Relaxed crystal structures

SmRhIn2 (Cmcm), relaxed in PBE:
{"group": "Cmcm", "cell": {"a": 4.414, "b": 10.283, "c": 7.979}, "sites": [["Sm", "4c", 0, 0.0675, 0.25], ["Rh", "4c", 0, 0.7836, 0.25], ["In", "8f", 0, 0.3553, 0.0508]]}

SmPd2In (Fm-3m), relaxed in PBE:
{"group": "Fm-3m", "cell": {"a": 6.888}, "sites": [["Sm", "4a", 0, 0, 0], ["In", "4b", 0.5, 0.5, 0.5], ["Pd", "8c", 0.25, 0.25, 0.25]]}

ScPd2In (Fm-3m), relaxed in PBE:
{"group": "Fm-3m", "cell": {"a": 6.586}, "sites": [["Sc", "4a", 0, 0, 0], ["In", "4b", 0.5, 0.5, 0.5], ["Pd", "8c", 0.25, 0.25, 0.25]]}

SmAu2In (Fm-3m), relaxed in PBE:
{"group": "Fm-3m", "cell": {"a": 7.086}, "sites": [["Sm", "4a", 0, 0, 0], ["In", "4b", 0.5, 0.5, 0.5], ["Au", "8c", 0.25, 0.25, 0.25]]}

SmPt2In (P63/mmc), relaxed in PBE:
{"group": "P6_3/mmc", "cell": {"a": 4.62, "c": 9.18}, "sites": [["Sm", "2c", "1/3", "2/3", 0.25], ["In", "2a", 0, 0, 0], ["Pt", "4f", "1/3", "2/3", 0.59]]}

SmRh2In (Fm-3m), relaxed in PBE:
{"group": "Fm-3m", "cell": {"a": 6.725}, "sites": [["Sm", "4a", 0, 0, 0], ["In", "4b", 0.5, 0.5, 0.5], ["Rh", "8c", 0.25, 0.25, 0.25]]}

SmRh3B2 (P6/mmm), relaxed in PBE:
{"group": "P6/mmm", "cell": {"a": 5.445, "c": 3.149}, "sites": [["Sm", "1a", 0, 0, 0], ["B", "2c", "1/3", "2/3", 0], ["Rh", "3g", 0.5, 0, 0.5]]}

ErRh3B2 (P6/mmm), relaxed in PBE:
{"group": "P6/mmm", "cell": {"a": 5.39, "c": 3.136}, "sites": [["Er", "1a", 0, 0, 0], ["B", "2c", "1/3", "2/3", 0], ["Rh", "3g", 0.5, 0, 0.5]]}

Sm2RhPd3In2 (Pn-3m), relaxed in PBE:
{"group": "Pn-3m", "origin": 2, "cell": {"a": 6.85}, "sites": [["Sm", "4b", 0, 0, 0], ["In", "4c", 0.5, 0.5, 0.5], ["Rh", "2a", 0.25, 0.25, 0.25], ["Pd", "6d", 0.25, 0.75, 0.75]]}

SmRh2Sn (Fm-3m), relaxed in PBE:
{"group": "Fm-3m", "cell": {"a": 6.732}, "sites": [["Sm", "4a", 0, 0, 0], ["Sn", "4b", 0.5, 0.5, 0.5], ["Rh", "8c", 0.25, 0.25, 0.25]]}

Sm2Rh4InPb (P4/mmm), relaxed in PBE:
{"group": "P4/mmm", "cell": {"a": 4.652, "c": 7.17}, "sites": [["In", "1a", 0, 0, 0], ["Pb", "1d", 0.5, 0.5, 0.5], ["Sm", "1c", 0.5, 0.5, 0], ["Sm", "1b", 0, 0, 0.5], ["Rh", "4i", 0, 0.5, 0.2456]]}

Rh2ZrIn (Fm-3m), relaxed in PBE:
{"group": "Fm-3m", "cell": {"a": 6.514}, "sites": [["Zr", "4a", 0, 0, 0], ["In", "4b", 0.5, 0.5, 0.5], ["Rh", "8c", 0.25, 0.25, 0.25]]}

CeSmRh4In2 (R-3m), relaxed in PBE:
{"group": "R-3m", "cell": {"a": 4.773, "c": 23.26}, "sites": [["Sm", "3a", 0, 0, 0], ["Ce", "3b", 0, 0, 0.5], ["In", "6c", 0, 0, 0.2517], ["Rh", "6c", 0, 0, 0.1266], ["Rh", "6c", 0, 0, 0.3786]]}

CeRh2In (I4/mmm), relaxed in PBE:
{"group": "I4/mmm", "cell": {"a": 4.603, "c": 7.241}, "sites": [["Ce", "2a", 0, 0, 0], ["In", "2b", 0, 0, 0.5], ["Rh", "4d", 0, 0.5, 0.25]]}
